Relaxed structures: R-3m PdCoO2(01-12) on R-3m Pt3Te4(0001)

6 cells of PdCoO2(01-12) on 8 of Pt3Te4(0001), with [20-2-1] along [10-10]; the film is strained by +4.6% and +2.1% in the plane and −2.5% along its normal. The learned potential PET-MAD placed the film on the substrate, for up to three pairs of terminations. DFT then relaxed up to 6 Å on each side of the interface, with the rest of the substrate held and the rest of the film rigid, and the same atoms of each slab alone.

The interface (30 Co, 60 O, 30 Pd, 24 Pt and 32 Te atoms), relaxed in r2SCAN+rVV10:
176
Lattice="0 6.923 0 -15.9879 0 0 0 0 34.56" pbc="T T F"
Te -12.002 2.303 6.542
Te -8.005 2.303 6.542
Te -4.008 2.303 6.542
Te -0.011 2.303 6.542
Te -14.001 5.765 6.542
Te -10.004 5.765 6.542
Te -6.007 5.765 6.542
Te -2.01 5.765 6.542
Pt -14.001 1.148 7.946
Pt -10.004 1.148 7.946
Pt -6.007 1.148 7.946
Pt -2.01 1.148 7.946
Pt -12.002 4.609 7.946
Pt -8.005 4.609 7.946
Pt -4.008 4.609 7.946
Pt -0.011 4.609 7.946
Te -14.001 3.458 9.332
Te -10.004 3.458 9.332
Te -6.007 3.458 9.332
Te -2.01 3.458 9.332
Te -12.002 6.92 9.332
Te -8.005 6.92 9.332
Te -4.008 6.92 9.332
Te -0.011 6.92 9.332
Te -3.954 2.247 12.032
Te -7.984 2.336 12.023
Te -0.059 2.276 12.007
Te -6.008 5.716 12.003
Te -10.052 5.817 12.003
Te -12.021 2.287 12.079
Te -14.079 5.721 12.079
Te -2.027 5.709 12.087
Pt -6.001 1.097 13.193
Pt -12.001 4.625 13.249
Pt -8.054 4.654 13.202
Pt -14.067 1.14 13.256
Pt -1.993 1.095 13.318
Pt -9.972 1.2 13.269
Pt -4.036 4.547 13.274
Pt -0.063 4.518 13.341
Pt -12.007 0.069 14.648
Pt -6.113 3.421 14.61
Pt -7.967 0.039 14.717
Pt -13.934 3.469 14.735
Pt -4.056 6.886 14.706
Pt -9.997 3.528 14.757
Pt -0.004 6.819 14.809
Pt -2.108 3.398 14.876
Te -15.974 2.274 15.763
Te -4.254 2.234 15.913
Te -5.996 5.644 15.907
Te -10.014 5.925 15.852
Te -11.975 2.281 16.003
Te -13.835 5.755 15.967
Te -2.089 5.776 15.969
Te -8.045 2.35 16.069
O -5.77 0.171 18.041
O -11.139 4.679 18.041
O -3.019 1.271 18.09
O -0.414 2.417 18.124
O -13.816 3.559 18.111
O -8.38 5.879 18.079
Co -4.838 1.752 18.427
Co -10.203 6.284 18.424
Co -7.546 0.596 18.485
Pd -12.952 1.794 18.505
Pd -10.281 2.931 18.503
Co -2.208 2.875 18.521
Pd -7.576 4.111 18.512
Co -12.917 5.176 18.456
Pd -4.933 5.309 18.493
Pd -2.222 6.412 18.538
Pd -15.569 0.624 18.566
Co -15.527 4.02 18.567
O -12.043 6.859 18.849
O -9.385 1.085 18.873
O -6.677 2.288 18.891
O -4.024 3.443 18.884
O -1.371 4.569 18.918
O -14.717 5.717 18.941
O -7.4 0.238 20.296
O -4.742 1.393 20.297
O -2.078 2.545 20.322
O -12.726 4.841 20.306
O -10.075 5.997 20.297
O -15.401 3.692 20.357
Co -9.218 0.726 20.726
Co -6.539 1.895 20.73
Co -3.888 3.048 20.737
Co -11.871 6.497 20.72
Pd -1.233 0.732 20.784
Pd -14.525 1.879 20.776
Pd -11.87 3.045 20.772
Pd -9.219 4.192 20.756
Co -1.223 4.197 20.763
Co -14.534 5.346 20.765
Pd -6.55 5.358 20.76
Pd -3.889 6.51 20.763
O -13.677 0.076 21.199
O -11.02 1.232 21.195
O -8.358 2.389 21.193
O -5.69 3.55 21.199
O -3.029 4.702 21.202
O -0.364 5.85 21.21
O -9.041 0.34 22.572
O -6.378 1.494 22.574
O -3.713 2.647 22.575
O -1.051 3.801 22.59
O -14.368 4.954 22.593
O -11.705 6.109 22.568
Co -10.85 0.841 23.032
Pd -2.855 0.843 23.031
Co -8.185 1.995 23.032
Pd -0.19 1.997 23.031
Co -5.52 3.148 23.032
Pd -13.514 3.151 23.031
Pd -10.849 4.304 23.031
Co -2.856 4.302 23.032
Pd -8.184 5.458 23.031
Co -0.191 5.456 23.032
Co -13.514 6.61 23.032
Pd -5.52 6.612 23.031
O -15.319 0.183 23.497
O -12.655 1.337 23.497
O -9.99 2.49 23.497
O -7.325 3.644 23.497
O -4.661 4.798 23.497
O -1.996 5.952 23.497
O -10.677 0.445 24.865
O -8.013 1.599 24.865
O -5.348 2.752 24.865
O -2.683 3.906 24.865
O -0.019 5.06 24.865
O -13.342 6.214 24.865
Co -12.486 0.943 25.334
Pd -4.49 0.948 25.29
Co -9.821 2.097 25.334
Pd -1.825 2.101 25.29
Pd -15.149 3.255 25.29
Co -7.156 3.25 25.334
Pd -12.484 4.409 25.29
Co -4.492 4.404 25.334
Pd -9.819 5.563 25.29
Co -1.827 5.558 25.334
Co -15.15 6.712 25.334
Pd -7.155 6.717 25.29
O -0.97 0.291 25.757
O -14.293 1.445 25.757
O -11.628 2.599 25.757
O -8.964 3.752 25.757
O -6.299 4.906 25.757
O -3.635 6.06 25.757
O -12.332 0.592 27.215
O -9.667 1.746 27.215
O -7.002 2.9 27.215
O -4.338 4.053 27.215
O -1.673 5.207 27.215
O -14.996 6.361 27.215
Pd -6.109 1.029 27.526
Pd -3.444 2.183 27.526
Pd -0.78 3.337 27.526
Pd -14.103 4.491 27.526
Pd -11.438 5.644 27.526
Pd -8.774 6.798 27.526
Co -0.857 0.022 27.558
Co -14.18 1.176 27.558
Co -11.515 2.329 27.558
Co -8.851 3.483 27.558
Co -6.186 4.637 27.558
Co -3.521 5.791 27.558
O -2.624 0.435 28.009
O -15.947 1.588 28.009
O -13.283 2.742 28.009
O -10.618 3.896 28.009
O -7.954 5.05 28.009
O -5.289 6.204 28.009

The strained slab of R-3m PdCoO2(01-12) alone (30 Co, 60 O and 30 Pd atoms), relaxed in r2SCAN+rVV10:
120
Lattice="0 6.923 0 -15.9879 0 0 0 0 23.04" pbc="T T F"
O -5.784 0.118 6.548
O -3.119 1.272 6.548
O -0.454 2.426 6.548
O -13.777 3.58 6.547
O -11.113 4.734 6.548
O -8.448 5.887 6.547
Co -7.552 0.534 7.003
Pd -15.621 0.679 7.034
Co -4.888 1.688 7.003
Pd -12.957 1.832 7.034
Co -2.223 2.841 7.003
Pd -10.292 2.987 7.034
Co -15.546 3.995 7.003
Pd -7.628 4.14 7.034
Co -12.882 5.149 7.003
Pd -4.963 5.294 7.034
Co -10.217 6.303 7.003
Pd -2.298 6.448 7.034
O -9.397 1.118 7.365
O -6.732 2.271 7.365
O -4.067 3.425 7.365
O -1.403 4.579 7.365
O -14.726 5.733 7.365
O -12.062 6.886 7.365
O -7.433 0.255 8.805
O -4.769 1.409 8.805
O -2.104 2.563 8.805
O -15.427 3.717 8.805
O -12.762 4.87 8.805
O -10.098 6.024 8.805
Co -9.243 0.761 9.223
Co -6.578 1.915 9.224
Co -3.913 3.068 9.224
Co -1.249 4.222 9.224
Co -14.572 5.376 9.224
Co -11.907 6.53 9.223
Pd -1.249 0.758 9.265
Pd -14.573 1.912 9.265
Pd -11.908 3.066 9.265
Pd -9.243 4.22 9.265
Pd -6.579 5.374 9.265
Pd -3.914 6.527 9.265
O -13.715 0.108 9.687
O -11.051 1.262 9.687
O -8.386 2.416 9.687
O -5.721 3.57 9.687
O -3.057 4.723 9.687
O -0.392 5.877 9.687
O -9.074 0.369 11.066
O -6.41 1.523 11.066
O -3.745 2.677 11.067
O -1.08 3.831 11.066
O -14.403 4.985 11.067
O -11.739 6.138 11.066
Co -10.882 0.87 11.522
Pd -2.887 0.872 11.521
Co -8.217 2.024 11.522
Pd -0.223 2.026 11.521
Pd -13.546 3.18 11.521
Co -5.553 3.178 11.522
Pd -10.881 4.334 11.521
Co -2.888 4.332 11.522
Pd -8.217 5.487 11.521
Co -0.223 5.485 11.522
Co -13.546 6.639 11.522
Pd -5.552 6.641 11.521
O -15.352 0.212 11.987
O -12.687 1.366 11.987
O -10.022 2.52 11.987
O -7.358 3.674 11.987
O -4.693 4.827 11.987
O -2.028 5.981 11.987
O -10.71 0.474 13.355
O -8.045 1.628 13.355
O -5.38 2.782 13.355
O -2.716 3.935 13.355
O -0.051 5.089 13.355
O -13.374 6.243 13.355
Co -12.518 0.972 13.824
Pd -4.523 0.977 13.779
Co -9.854 2.126 13.824
Pd -1.858 2.131 13.779
Pd -15.181 3.284 13.779
Co -7.189 3.28 13.824
Pd -12.517 4.438 13.779
Co -4.524 4.434 13.824
Pd -9.852 5.592 13.779
Co -1.859 5.587 13.824
Co -15.183 6.741 13.824
Pd -7.187 6.746 13.779
O -1.002 0.32 14.247
O -14.326 1.474 14.247
O -11.661 2.628 14.247
O -8.996 3.782 14.247
O -6.332 4.936 14.247
O -3.667 6.089 14.247
O -12.364 0.621 15.705
O -9.7 1.775 15.705
O -7.035 2.929 15.705
O -4.37 4.083 15.705
O -1.706 5.237 15.705
O -15.029 6.391 15.705
Co -0.889 0.051 16.048
Pd -6.141 1.058 16.016
Co -14.212 1.205 16.048
Pd -3.477 2.212 16.016
Co -11.548 2.359 16.048
Pd -0.812 3.366 16.016
Co -8.883 3.513 16.048
Pd -14.135 4.52 16.016
Co -6.218 4.666 16.048
Pd -11.471 5.674 16.016
Co -3.554 5.82 16.048
Pd -8.806 6.828 16.016
O -2.657 0.464 16.499
O -15.98 1.618 16.499
O -13.315 2.771 16.499
O -10.651 3.925 16.499
O -7.986 5.079 16.499
O -5.321 6.233 16.499

The interface (30 Co, 60 O, 30 Pd, 24 Pt and 32 Te atoms), relaxed in r2SCAN+rVV10:
176
Lattice="0 6.923 0 -15.9879 0 0 0 0 34.56" pbc="T T F"
Te -15.986 2.305 6.57
Te -11.989 2.305 6.57
Te -7.992 2.305 6.57
Te -3.995 2.305 6.57
Te -13.988 5.767 6.57
Te -9.991 5.767 6.57
Te -5.994 5.767 6.57
Te -1.997 5.767 6.57
Pt -13.987 1.151 7.774
Pt -9.99 1.151 7.774
Pt -5.993 1.151 7.774
Pt -1.996 1.151 7.774
Pt -15.986 4.613 7.774
Pt -11.989 4.613 7.774
Pt -7.992 4.613 7.774
Pt -3.995 4.613 7.774
Pt -13.986 3.46 9.246
Pt -9.989 3.46 9.246
Pt -5.992 3.46 9.246
Pt -1.995 3.46 9.246
Pt -15.984 6.922 9.246
Pt -11.987 6.922 9.246
Pt -7.99 6.922 9.246
Pt -3.993 6.922 9.246
Te -15.983 2.308 10.476
Te -11.986 2.308 10.476
Te -7.989 2.308 10.476
Te -3.992 2.308 10.476
Te -13.985 5.77 10.476
Te -9.988 5.77 10.476
Te -5.991 5.77 10.476
Te -1.994 5.77 10.476
Te -3.941 4.586 13.049
Te -14.009 1.074 13.148
Te -9.939 1.063 13.106
Te -2.008 1.081 13.1
Te -6.015 1.168 13.101
Te -12.011 4.462 13.096
Te -8.009 4.593 13.102
Te -15.941 4.533 13.18
Pt -5.952 3.462 14.438
Pt -11.967 6.811 14.411
Pt -9.968 3.377 14.49
Pt -1.998 3.388 14.475
Pt -4.026 6.891 14.461
Pt -0.028 6.853 14.549
Pt -13.967 3.36 14.601
Pt -7.975 6.904 14.557
Te -7.91 2.384 15.829
Te -2.156 5.632 15.827
Te -11.85 2.062 15.886
Te -3.975 2.255 15.948
Te -10.035 5.632 15.926
Te -5.954 5.737 15.858
Te -13.929 5.77 15.86
Te -0.062 2.245 15.988
O -6.436 1.005 18.026
O -3.732 6.79 18.03
O -9.092 2.15 18.067
O -11.754 3.392 18.102
O -14.396 4.429 18.11
O -0.969 5.624 18.073
Co -10.885 1.734 18.438
Co -2.82 5.2 18.413
Co -5.527 6.31 18.406
Pd -0.189 0.488 18.524
Co -8.185 0.568 18.506
Pd -2.893 1.624 18.464
Pd -5.565 2.765 18.463
Co -13.506 2.882 18.527
Pd -8.231 3.934 18.48
Co -0.167 3.991 18.5
Pd -10.879 5.136 18.506
Pd -13.573 6.232 18.509
O -2.002 3.478 18.843
O -4.66 4.625 18.833
O -10.023 0.043 18.878
O -12.684 1.172 18.883
O -15.314 2.309 18.933
O -7.353 5.777 18.861
O -8.034 0.887 20.295
O -10.698 2.05 20.289
O -13.363 3.199 20.324
O -0.043 4.349 20.306
O -2.711 5.5 20.269
O -5.368 6.657 20.257
Co -9.845 0.4 20.723
Pd -1.863 0.389 20.73
Co -12.503 1.544 20.729
Pd -4.515 1.53 20.742
Pd -7.17 2.699 20.731
Co -1.856 3.849 20.709
Pd -9.844 3.854 20.75
Co -4.51 5.001 20.693
Co -7.172 6.153 20.712
Co -15.172 2.694 20.75
Pd -12.492 5.013 20.751
Pd -15.172 6.155 20.765
O -14.312 1.039 21.189
O -0.997 2.192 21.178
O -3.658 3.344 21.173
O -6.317 4.502 21.171
O -8.985 5.659 21.178
O -11.645 6.818 21.178
O -4.342 5.397 22.543
O -9.67 0.783 22.56
O -12.333 1.937 22.564
O -15.002 3.091 22.576
O -1.68 4.243 22.551
O -7.004 6.551 22.552
Co -11.479 0.281 23.011
Pd -3.484 0.279 23.01
Co -14.143 1.435 23.011
Pd -6.149 1.433 23.01
Pd -8.813 2.587 23.01
Co -0.82 2.589 23.011
Pd -11.478 3.741 23.01
Co -3.485 3.743 23.011
Pd -14.143 4.894 23.01
Co -6.149 4.897 23.011
Pd -0.819 6.048 23.01
Co -8.814 6.05 23.011
O -15.948 0.939 23.476
O -2.625 2.093 23.476
O -5.29 3.247 23.476
O -7.954 4.401 23.476
O -10.619 5.555 23.476
O -13.284 6.708 23.476
O -11.306 0.677 24.843
O -13.971 1.831 24.843
O -0.648 2.985 24.843
O -3.312 4.139 24.843
O -5.977 5.293 24.843
O -8.642 6.447 24.843
Co -13.115 0.179 25.313
Pd -5.119 0.174 25.268
Co -15.779 1.333 25.313
Pd -7.784 1.328 25.268
Pd -10.449 2.482 25.268
Co -2.456 2.487 25.313
Pd -13.113 3.636 25.268
Co -5.121 3.641 25.313
Pd -15.778 4.79 25.268
Co -7.785 4.795 25.313
Co -10.45 5.949 25.313
Pd -2.454 5.944 25.268
O -1.599 0.831 25.735
O -4.263 1.985 25.735
O -6.928 3.139 25.735
O -9.593 4.293 25.735
O -12.257 5.447 25.735
O -14.922 6.6 25.735
O -12.961 0.53 27.194
O -15.625 1.684 27.194
O -2.302 2.838 27.194
O -4.967 3.991 27.194
O -7.631 5.145 27.194
O -10.296 6.299 27.194
Pd -6.738 0.093 27.505
Co -1.486 1.1 27.537
Pd -9.403 1.247 27.505
Co -4.15 2.254 27.537
Pd -12.067 2.401 27.505
Co -6.815 3.408 27.537
Pd -14.732 3.554 27.505
Co -9.48 4.562 27.537
Pd -1.409 4.708 27.505
Co -12.144 5.716 27.537
Pd -4.073 5.862 27.505
Co -14.809 6.869 27.537
O -3.253 0.688 27.988
O -5.918 1.841 27.988
O -8.583 2.995 27.988
O -11.247 4.149 27.988
O -13.912 5.303 27.988
O -0.589 6.457 27.988
